Relaxed structures from a DFT study of interstitial H in amorphous In-Sn-Zn oxide (In:Sn:Zn = 1:1:1)

They can include metastable forms and reference structures, such as a clean host or a free molecule. Learned potentials proposed many of the starting structures, and made any amorphous part.

A periodic cell (HIn20O90Sn20Zn20, charge -1), relaxed in r2SCAN:
151
Lattice="12.3879 0 0 0 12.3879 0 0 0 12.3879" pbc="T T T"
O 3.425 5.553 0.136
In 10.725 6.766 0.132
O 12.068 0.422 0.215
Sn 1.469 1.4 0.22
O 2.964 12.354 0.235
O 2.643 3.037 0.293
O 0.052 3.203 0.312
In 7.454 1.919 0.39
Sn 1.51 4.796 0.355
O 4.63 10.324 0.394
O 7.335 12.239 0.492
O 5.422 7.521 0.782
O 11.809 8.745 0.931
O 9.649 1.817 0.979
O 0.336 6.316 1.089
Sn 7.442 7.623 1.099
O 9.944 10.954 1.124
O 10.286 4.624 1.564
Sn 1.252 8.317 1.702
O 1.896 10.259 1.705
Sn 10.829 0.282 1.777
O 4.682 4.247 1.926
O 9.508 7.447 1.861
Zn 4.297 6.311 1.996
O 7.388 5.783 2.086
Zn 5.109 9.358 2.13
In 8.045 11.127 2.15
O 1.648 1.296 2.234
Zn 11.888 3.615 2.255
O 7.137 2.416 2.387
O 7.123 9.189 2.382
O 1.393 4.253 2.491
Zn 10.702 8.96 2.528
In 3.036 11.93 2.545
O 4.334 1.194 2.627
O 2.429 7.005 2.772
O 11.259 2.059 3.092
In 3.232 3.023 3.079
Zn 6.376 4.343 3.073
Sn 9.113 5.848 3.19
O 11.911 11.736 3.191
O 9.365 0.17 3.288
In 9.094 2.281 3.288
In 0.506 5.98 3.396
O 12.348 8.103 3.382
O 4.171 10.358 3.514
O 6.644 11.81 3.521
O 5.027 7.115 3.74
Sn 6.022 1.322 3.765
O 9.646 9.916 3.784
O 8.508 4.113 4
In 0.552 1.076 4.062
O 10.893 5.638 4.124
O 5.168 3.148 4.3
Zn 8.063 9.067 4.309
O 8.138 7.147 4.483
O 2.157 12.066 4.571
O 2.088 2.345 4.822
Sn 10.545 11.447 4.764
In 3.221 6.943 4.917
O 7.735 1.744 4.969
Zn 2.818 10.211 4.989
Zn 5.527 10.976 5.046
O 3.227 4.838 5.198
O 5.074 0.593 5.359
O 2.082 8.576 5.415
O 6.409 5.147 5.497
O 0.731 5.939 5.49
Sn 6.274 7.2 5.45
In 0.086 8.384 5.496
O 6.601 9.368 5.514
O 11.627 0.628 5.653
O 11.997 10.366 5.684
Sn 3.223 0.834 5.964
In 7.965 3.601 6.073
O 11.903 3.516 6.235
Sn 4.843 4.045 6.158
Sn 11.184 5.433 6.253
Zn 8.032 0.504 6.425
In 1.61 3.919 6.401
O 3.793 11.123 6.436
O 9.344 11.459 6.384
O 4.521 7.38 6.451
O 9.266 5.086 6.629
O 11.006 7.5 6.597
Zn 11.005 1.938 6.985
O 3.516 2.682 7.006
In 0.332 11.672 7.121
O 6.261 3.018 7.245
O 9.105 2.166 7.34
O 6.711 11.762 7.316
O 1.786 0.758 7.358
O 6.966 7.43 7.386
H 2.155 5.706 7.513
Zn 6.91 9.591 7.523
Zn 8.206 6.071 7.88
O 4.776 5.102 8.04
O 1.674 10.396 8.099
O 11.594 5.636 8.276
O 11.351 0.291 8.375
Zn 5.072 7.403 8.359
Sn 3.604 10.734 8.39
O 11.229 9.664 8.544
In 9.696 11.154 8.528
O 1.32 3.528 8.595
O 5.189 9.54 8.568
Sn 11.154 7.606 8.682
O 4.183 0.289 8.834
Sn 6.267 0.258 9.013
In 2.604 1.879 9.027
In 2.811 5.108 9.093
O 9.278 7.084 9.094
O 8.144 9.814 9.125
Sn 5.801 3.803 9.159
O 7.742 4.518 9.163
O 8.335 0.293 9.432
In 8.734 2.438 9.412
Zn 0.614 9.732 9.521
O 0.518 7.82 9.604
Zn 12.222 4.537 9.707
O 6.568 2.08 9.793
O 3.679 6.91 9.869
O 3.907 3.364 10.052
O 6.305 7.699 10.25
In 11.691 0.585 10.43
O 10.672 2.452 10.377
Sn 8.346 8.251 10.422
O 3.418 10.119 10.353
O 1.304 1.266 10.592
Zn 1.944 7.286 10.741
O 10.165 11.474 10.724
O 6.087 11.58 10.685
O 1.353 5.293 10.794
In 5.493 9.568 10.864
Zn 7.79 5.111 11.062
O 10.341 8.353 11.085
O 5.812 4.8 11.156
O 10.87 5.127 11.198
O 0.686 10.674 11.198
Zn 8.162 11.451 11.226
Zn 4.905 6.661 11.389
O 8.422 3.339 11.588
O 8.371 6.694 11.899
In 11.146 10.111 11.923
O 7.619 9.352 11.995
Sn 2.535 10.393 12.123
Sn 10.394 3.446 12.191
O 5.415 1.934 12.333
Sn 4.49 3.702 12.267
O 2.243 8.347 12.32
Zn 5.149 12.326 12.365

A periodic cell (HIn20O90Sn20Zn20, charge -1), relaxed in HSE06:
151
Lattice="12.3879 0 0 0 12.3879 0 0 0 12.3879" pbc="T T T"
O 3.412 5.535 0.139
In 10.724 6.765 0.135
O 12.063 0.443 0.224
Sn 1.463 1.396 0.209
O 2.94 12.345 0.232
O 2.627 3.032 0.266
O 0.043 3.21 0.304
In 7.449 1.928 0.414
Sn 1.5 4.791 0.353
O 4.626 10.337 0.371
O 7.351 12.257 0.488
O 5.428 7.517 0.801
O 9.651 1.831 1.006
O 11.816 8.755 0.953
O 0.337 6.316 1.076
Sn 7.44 7.614 1.103
O 9.947 10.988 1.127
O 10.283 4.625 1.559
Sn 1.255 8.311 1.693
O 1.924 10.239 1.704
Sn 10.832 0.299 1.788
O 4.657 4.221 1.914
O 9.503 7.427 1.86
Zn 4.28 6.306 2.004
O 7.393 5.78 2.092
Zn 5.128 9.394 2.083
In 8.057 11.142 2.138
O 1.66 1.304 2.223
Zn 11.88 3.61 2.246
O 7.133 2.419 2.402
O 7.143 9.198 2.361
O 1.388 4.259 2.477
Zn 10.705 8.93 2.547
In 3.036 11.924 2.539
O 4.343 1.173 2.617
O 2.421 7.012 2.77
In 3.224 2.978 3.046
O 11.265 2.054 3.097
Zn 6.35 4.344 3.063
Sn 9.114 5.834 3.188
O 11.909 11.751 3.194
O 9.378 0.17 3.301
In 9.09 2.269 3.296
In 0.519 5.982 3.393
O 12.363 8.094 3.383
O 4.186 10.36 3.496
O 6.663 11.829 3.497
Sn 6.019 1.326 3.767
O 5.019 7.04 3.775
O 9.664 9.915 3.799
O 8.546 4.102 4.006
In 0.561 1.072 4.056
O 10.898 5.65 4.111
O 5.144 3.139 4.295
Zn 8.073 9.049 4.297
O 8.126 7.13 4.469
O 2.17 12.069 4.551
O 2.095 2.34 4.806
Sn 10.558 11.448 4.768
In 3.229 6.928 4.947
O 7.726 1.755 4.971
Zn 2.845 10.207 4.989
Zn 5.548 10.963 4.997
O 5.061 0.565 5.327
O 3.226 4.845 5.271
O 2.093 8.568 5.401
O 6.409 5.128 5.502
O 0.732 5.918 5.476
Sn 6.28 7.178 5.459
In 0.102 8.403 5.476
O 6.607 9.354 5.505
O 11.644 0.627 5.648
O 12.008 10.376 5.694
Sn 3.224 0.825 5.952
In 7.972 3.612 6.072
O 11.911 3.527 6.24
Sn 4.848 4.023 6.16
Sn 11.193 5.433 6.233
Zn 8.043 0.517 6.433
In 1.614 3.908 6.4
O 9.369 11.481 6.39
O 4.539 7.391 6.456
O 3.765 11.139 6.453
O 9.279 5.092 6.625
O 11.043 7.5 6.574
Zn 11.005 1.939 6.973
O 3.535 2.647 6.987
In 0.336 11.684 7.127
O 6.274 3.028 7.242
O 1.796 0.756 7.347
O 9.11 2.183 7.349
O 6.716 11.783 7.325
O 6.976 7.416 7.381
Zn 6.9 9.586 7.522
H 2.124 5.753 7.554
Zn 8.233 6.072 7.902
O 4.772 5.073 8.036
O 1.663 10.421 8.131
O 11.584 5.647 8.256
O 11.358 0.279 8.386
Zn 5.069 7.42 8.362
Sn 3.59 10.754 8.4
O 11.21 9.65 8.545
In 9.698 11.152 8.535
O 1.347 3.529 8.571
Sn 11.156 7.609 8.642
O 5.173 9.565 8.565
O 4.184 0.285 8.853
Sn 6.267 0.253 9.016
In 2.6 1.876 9.017
In 2.826 5.106 9.084
O 9.296 7.113 9.11
O 8.151 9.811 9.124
Sn 5.801 3.795 9.153
O 7.734 4.508 9.177
O 8.335 0.29 9.435
In 8.723 2.428 9.414
Zn 0.59 9.73 9.531
O 0.47 7.818 9.637
Zn 12.233 4.591 9.704
O 6.567 2.075 9.767
O 3.681 6.9 9.871
O 3.912 3.353 10.038
O 6.296 7.729 10.253
In 11.675 0.594 10.436
O 10.632 2.433 10.403
Sn 8.343 8.264 10.436
O 3.417 10.13 10.357
O 1.289 1.264 10.586
Zn 1.939 7.28 10.729
O 10.182 11.469 10.724
O 6.086 11.591 10.682
O 1.363 5.284 10.795
In 5.493 9.589 10.849
Zn 7.768 5.095 11.083
O 5.791 4.79 11.152
O 10.861 5.127 11.213
O 10.298 8.369 11.159
O 0.679 10.655 11.223
Zn 8.167 11.455 11.224
Zn 4.91 6.66 11.39
O 8.414 3.334 11.616
O 8.332 6.7 11.897
In 11.139 10.114 11.948
O 7.603 9.361 11.988
Sn 2.529 10.386 12.12
Sn 10.384 3.449 12.197
O 5.42 1.953 12.329
Sn 4.471 3.7 12.256
O 2.234 8.348 12.314
Zn 5.139 12.345 12.346

A periodic cell (HIn20O90Sn20Zn20, charge -1), relaxed in r2SCAN:
151
Lattice="12.3879 0 0 0 12.3879 0 0 0 12.3879" pbc="T T T"
O 3.369 5.537 0.05
O 7.771 9.229 0.02
Sn 1.48 1.378 0.133
O 2.977 12.348 0.082
O 12.075 0.437 0.169
O 4.665 10.334 0.239
O 2.641 3.023 0.317
O 0.036 3.222 0.308
In 10.719 6.821 0.255
O 7.434 12.221 0.325
In 7.465 1.891 0.418
Sn 1.476 4.784 0.368
O 5.377 7.442 0.827
O 11.813 8.775 0.949
O 9.665 1.814 0.959
O 0.337 6.33 1.093
O 10.009 10.873 1.167
Sn 7.414 7.567 1.26
O 1.937 10.262 1.625
Sn 10.828 0.26 1.748
O 10.324 4.62 1.66
Sn 1.247 8.34 1.691
O 4.633 4.24 1.891
Zn 5.063 9.267 1.9
In 7.974 10.843 1.863
Zn 4.196 6.273 1.964
O 9.529 7.443 1.97
O 1.691 1.244 2.153
O 7.413 5.718 2.196
Zn 11.928 3.574 2.288
O 7.154 2.493 2.395
O 4.385 1.117 2.504
O 1.392 4.264 2.497
O 6.951 9.09 2.506
Zn 10.681 9.067 2.545
In 3.09 11.878 2.46
O 2.389 7.004 2.764
In 3.215 2.889 2.914
O 11.308 1.991 3.044
Zn 6.242 4.388 3.131
O 9.357 0.162 3.229
Sn 9.171 5.825 3.25
O 11.902 11.681 3.166
O 6.702 11.82 3.194
In 9.105 2.236 3.298
In 0.487 6.011 3.408
O 12.359 8.154 3.384
O 4.172 10.235 3.365
Sn 6.055 1.277 3.688
O 4.913 6.922 3.72
O 9.644 9.88 3.931
In 0.603 0.977 3.994
O 8.814 4.064 4.098
O 10.945 5.777 4.21
O 5.049 3.02 4.256
Zn 5.755 10.728 4.508
O 2.232 12 4.474
O 8.157 7.064 4.568
O 2.135 2.285 4.705
Sn 10.462 11.559 4.723
In 3.104 6.884 4.924
Zn 2.96 10.144 4.95
O 7.664 1.802 4.958
Zn 8.546 8.859 5.094
O 5.181 0.309 5.202
O 6.367 5.06 5.252
Sn 6.196 7.146 5.303
O 3.227 4.817 5.363
O 2.048 8.596 5.407
O 6.539 9.226 5.406
O 0.825 5.85 5.519
In 0.041 8.545 5.464
O 11.631 0.688 5.574
O 11.818 10.451 5.782
Sn 3.334 0.71 5.886
In 8.038 3.733 6.029
Sn 4.864 3.948 6.105
In 1.579 3.754 6.183
O 11.862 3.528 6.253
Sn 11.236 5.469 6.304
O 9.25 11.851 6.344
O 4.452 7.393 6.373
O 3.73 11.114 6.451
Zn 7.894 0.791 6.591
O 11.117 7.525 6.639
H 8.735 10.477 6.586
O 9.295 5.222 6.671
Zn 10.952 1.926 6.938
O 3.74 2.45 6.92
O 8.691 9.563 7.009
In 0.325 11.775 7.086
O 1.738 0.892 7.164
O 6.369 3.178 7.236
O 9.102 2.334 7.338
O 6.793 7.214 7.348
Zn 6.838 9.242 7.45
O 4.647 5.035 8.021
Zn 8.226 6.123 7.963
O 1.628 10.502 8.093
Zn 4.933 7.28 8.247
O 11.329 0.365 8.324
O 1.617 3.725 8.306
O 11.528 5.661 8.358
Sn 3.576 10.745 8.379
O 5.242 9.581 8.464
O 11.222 9.698 8.645
In 9.685 11.115 8.573
Sn 6.277 0.363 8.738
Sn 11.114 7.662 8.727
O 4.052 0.283 8.831
In 2.629 1.872 8.879
O 9.184 7.307 9.101
Sn 5.832 3.848 9.158
O 7.757 4.597 9.222
O 8.46 0.387 9.345
In 2.863 5.015 9.3
In 8.744 2.528 9.418
O 0.573 7.82 9.493
Zn 0.635 9.748 9.499
O 6.593 2.121 9.754
O 3.654 6.884 9.812
O 8.106 10.066 9.755
Zn 11.979 4.617 9.858
O 3.933 3.311 10.09
O 10.742 2.666 10.333
O 3.428 9.979 10.256
In 11.659 0.727 10.364
O 6.346 7.818 10.376
O 1.27 1.413 10.491
O 5.992 11.773 10.514
Zn 1.899 7.299 10.727
Sn 8.389 8.299 10.677
In 5.595 9.735 10.674
O 10.29 11.574 10.728
O 1.262 5.233 10.774
Zn 8.181 11.644 11.022
O 5.785 4.864 11.128
Zn 7.781 5.122 11.132
O 10.427 8.33 11.119
O 0.759 10.632 11.195
O 10.762 5.208 11.316
Zn 4.932 6.757 11.382
O 8.42 3.34 11.615
In 11.201 10.149 11.899
O 8.375 6.66 12.014
Sn 2.598 10.343 12.046
Zn 5.062 0.054 12.143
Sn 4.485 3.72 12.234
O 5.442 1.986 12.325
Sn 10.367 3.484 12.265
O 2.27 8.299 12.314

A periodic cell (HIn20O90Sn20Zn20, charge -1), relaxed in HSE06:
151
Lattice="12.3879 0 0 0 12.3879 0 0 0 12.3879" pbc="T T T"
Sn 1.469 1.373 0.131
O 3.352 5.516 0.051
O 7.787 9.23 0.059
O 2.957 12.341 0.071
O 12.059 0.46 0.197
O 4.651 10.329 0.203
O 2.615 3.021 0.281
O 0.015 3.24 0.299
In 10.711 6.84 0.263
O 7.456 12.253 0.285
Sn 1.462 4.779 0.368
In 7.447 1.902 0.454
O 5.384 7.425 0.831
O 9.655 1.825 1.014
O 11.816 8.791 0.971
O 0.33 6.334 1.074
O 9.997 10.898 1.198
Sn 7.413 7.558 1.273
O 1.964 10.244 1.622
O 10.314 4.619 1.667
Sn 1.247 8.336 1.679
Sn 10.824 0.272 1.786
Zn 5.049 9.259 1.848
In 7.928 10.822 1.754
O 4.61 4.213 1.882
Zn 4.18 6.257 1.951
O 9.523 7.427 1.975
O 1.707 1.251 2.145
O 7.417 5.712 2.2
Zn 11.92 3.568 2.28
O 7.148 2.486 2.423
O 4.392 1.101 2.502
O 1.384 4.274 2.48
O 6.936 9.093 2.492
In 3.095 11.872 2.455
Zn 10.679 9.054 2.562
O 2.385 7.007 2.749
In 3.219 2.858 2.905
O 11.327 1.989 3.055
Zn 6.219 4.382 3.131
O 6.744 11.833 3.142
Sn 9.174 5.801 3.241
O 11.916 11.691 3.176
O 9.399 0.17 3.298
In 9.1 2.219 3.32
O 4.182 10.228 3.338
In 0.49 6.016 3.393
O 12.382 8.142 3.377
Sn 6.054 1.259 3.694
O 4.911 6.855 3.725
In 0.615 0.977 3.994
O 9.741 9.836 4.021
O 8.852 4.048 4.112
O 10.949 5.777 4.194
O 5.034 2.996 4.259
Zn 5.813 10.681 4.409
O 2.255 12.016 4.452
O 8.154 7.039 4.553
O 2.137 2.298 4.701
Sn 10.498 11.553 4.751
In 3.113 6.865 4.918
Zn 2.995 10.146 4.948
O 7.649 1.803 4.971
Zn 8.564 8.826 5.112
O 5.173 0.257 5.162
O 6.367 5.032 5.243
Sn 6.204 7.113 5.288
O 3.245 4.819 5.426
In 0.067 8.583 5.428
O 2.069 8.585 5.378
O 6.541 9.185 5.372
O 0.829 5.828 5.488
O 11.652 0.697 5.582
O 11.89 10.48 5.791
Sn 3.348 0.705 5.866
In 8.051 3.744 6.031
Sn 4.877 3.915 6.107
In 1.573 3.769 6.166
O 11.869 3.552 6.267
Sn 11.238 5.478 6.275
O 4.467 7.393 6.346
O 9.29 11.831 6.376
O 3.683 11.136 6.471
Zn 7.948 0.795 6.595
O 11.158 7.538 6.596
H 8.728 10.454 6.605
O 9.304 5.239 6.672
Zn 10.967 1.939 6.945
O 3.812 2.391 6.916
O 8.654 9.549 7.018
O 1.76 0.903 7.147
In 0.34 11.809 7.108
O 6.394 3.213 7.247
O 9.114 2.354 7.343
O 6.788 7.186 7.338
Zn 6.783 9.223 7.407
O 4.657 5.016 8.036
Zn 8.244 6.13 7.993
O 1.609 10.532 8.134
Zn 4.919 7.199 8.208
O 11.348 0.384 8.341
O 1.681 3.715 8.269
O 11.528 5.697 8.326
Sn 3.551 10.768 8.39
O 5.223 9.634 8.451
O 11.2 9.705 8.629
In 9.685 11.127 8.58
Sn 6.253 0.371 8.726
Sn 11.107 7.691 8.659
O 4.027 0.281 8.883
In 2.624 1.864 8.868
O 9.209 7.325 9.128
Sn 5.843 3.848 9.166
O 7.759 4.591 9.248
O 8.459 0.39 9.311
In 2.877 4.988 9.315
In 8.731 2.521 9.418
O 0.513 7.83 9.526
Zn 0.6 9.76 9.519
O 6.595 2.121 9.745
O 3.65 6.862 9.8
O 8.127 10.074 9.776
Zn 11.952 4.766 9.895
O 3.942 3.301 10.09
O 3.404 9.979 10.251
In 11.643 0.746 10.38
O 10.668 2.632 10.384
O 6.35 7.864 10.396
O 1.255 1.408 10.495
O 5.985 11.781 10.499
In 5.566 9.756 10.631
Zn 1.898 7.304 10.704
Sn 8.39 8.322 10.699
O 10.306 11.581 10.728
O 1.269 5.241 10.772
Zn 8.183 11.673 10.987
O 5.765 4.858 11.128
Zn 7.767 5.113 11.164
O 10.389 8.365 11.191
O 0.743 10.618 11.228
O 10.727 5.211 11.348
Zn 4.951 6.76 11.37
O 8.397 3.344 11.67
In 11.183 10.17 11.936
O 8.341 6.677 12.016
Sn 2.587 10.336 12.042
Zn 5.011 0.091 12.077
Sn 4.461 3.718 12.226
O 5.434 2.003 12.326
Sn 10.343 3.478 12.286
O 2.256 8.3 12.305

A periodic cell (In20O90Sn20Zn20), relaxed in r2SCAN:
150
Lattice="12.3879 0 0 0 12.3879 0 0 0 12.3879" pbc="T T T"
In 10.908 7.055 0.005
O 12.038 0.347 0.149
Sn 1.427 1.378 0.128
O 3.369 5.524 0.059
O 2.929 12.383 0.083
Zn 5.197 0.022 0.247
O 2.628 3.005 0.278
O 12.376 3.187 0.288
Sn 1.451 4.739 0.324
In 7.481 1.893 0.525
O 4.573 10.417 0.522
O 5.381 7.482 0.767
O 7.318 12.225 0.804
O 11.86 8.876 0.906
O 9.651 1.818 1.005
O 0.392 6.36 1.041
O 9.873 10.996 1.065
Sn 7.413 7.577 1.207
O 10.241 4.516 1.629
Sn 1.293 8.36 1.664
O 1.887 10.311 1.664
Sn 10.808 0.291 1.761
O 9.56 7.41 1.805
O 4.634 4.243 1.933
Zn 4.238 6.297 1.948
O 7.398 5.729 2.138
Zn 5.1 9.245 2.136
O 1.72 1.265 2.162
Zn 11.865 3.608 2.29
O 1.393 4.226 2.446
O 7.047 9.113 2.421
In 8.108 10.944 2.39
O 4.469 1.033 2.535
O 7.126 2.469 2.507
Zn 10.695 8.944 2.509
In 3.105 11.839 2.487
O 2.467 7.03 2.768
In 3.236 2.843 2.912
O 11.319 1.995 3.075
Zn 6.307 4.35 3.141
Sn 9.205 5.803 3.112
O 11.927 11.686 3.128
O 9.402 0.175 3.318
In 9.127 2.28 3.307
In 0.591 5.989 3.328
O 0.012 8.113 3.296
O 4.209 10.265 3.533
O 6.742 11.78 3.642
O 5.043 7.105 3.7
O 9.65 9.893 3.816
Sn 6.065 1.253 3.851
In 0.616 0.999 3.997
O 11.023 5.534 4.007
O 8.735 4.117 4.081
O 5.037 3.001 4.3
O 8.237 7.095 4.485
O 2.246 12.04 4.481
O 2.146 2.303 4.745
Sn 10.603 11.484 4.737
In 3.279 6.944 4.906
Zn 5.678 10.743 4.893
O 7.726 1.833 5.025
Zn 2.876 10.193 4.98
Zn 8.768 8.841 5.212
O 6.368 5.084 5.292
Sn 6.338 7.202 5.344
O 5.168 0.379 5.438
O 3.282 4.887 5.375
In 0.186 8.43 5.357
O 0.824 5.941 5.453
O 2.158 8.566 5.475
O 11.751 0.612 5.635
O 6.711 9.264 5.602
O 12.001 10.357 5.727
Sn 3.269 0.738 5.948
O 10.84 7.551 5.945
In 8.053 3.756 6.043
Sn 4.88 3.937 6.138
Sn 11.233 5.478 6.115
O 11.912 3.568 6.22
In 1.617 3.855 6.157
O 9.37 11.652 6.28
O 4.582 7.43 6.433
Zn 8.244 0.769 6.502
O 3.599 11.11 6.524
O 9.344 5.224 6.726
Zn 11.105 1.919 6.935
O 3.693 2.476 6.968
O 9.038 9.138 7.117
In 0.32 11.58 7.247
O 1.752 0.724 7.326
O 9.266 2.395 7.315
O 6.383 3.117 7.258
O 6.906 7.187 7.416
Zn 7.065 9.238 7.659
Sn 10.469 7.98 7.922
O 11.666 6.285 8.018
O 4.699 4.998 8.067
Zn 8.184 5.949 8.085
O 1.633 3.751 8.241
O 11.267 0.281 8.337
Zn 5.073 7.063 8.291
O 1.618 10.274 8.308
O 7.946 0.196 8.372
O 5.582 10.513 8.434
In 9.554 11.042 8.396
O 11.288 9.692 8.544
Sn 3.542 10.771 8.46
In 2.554 1.898 8.921
O 4.088 0.315 8.958
Sn 6.114 0.034 9.134
Sn 5.788 3.686 9.187
O 9.243 7.089 9.235
In 8.661 2.442 9.307
O 7.713 4.451 9.27
In 2.856 4.977 9.301
O 8.022 9.922 9.418
Zn 0.532 9.331 9.601
O 6.62 1.945 9.78
Zn 11.978 5.79 9.837
O 3.572 6.867 9.774
O 3.917 3.235 10.081
O 6.118 7.872 10.136
O 3.586 10.007 10.347
In 11.568 0.671 10.364
O 10.423 2.414 10.431
O 0.16 7.648 10.428
O 1.182 1.387 10.487
Sn 8.246 8.278 10.531
O 9.956 11.619 10.646
O 1.292 5.2 10.748
Zn 1.976 7.266 10.871
O 6.228 11.708 10.957
O 5.713 4.828 11.085
In 5.575 9.696 11.098
O 0.729 10.614 11.114
Zn 7.694 5.08 11.189
O 10.745 5.283 11.283
Zn 4.891 6.728 11.336
O 10.064 8.635 11.325
Zn 8.215 11.266 11.669
O 8.336 3.394 11.756
O 8.138 6.738 11.894
In 11.169 10.292 11.881
O 7.467 9.357 12.122
Sn 2.547 10.417 12.069
Sn 10.328 3.516 12.197
Sn 4.481 3.706 12.278
O 5.465 1.992 12.367
O 2.427 8.373 12.379
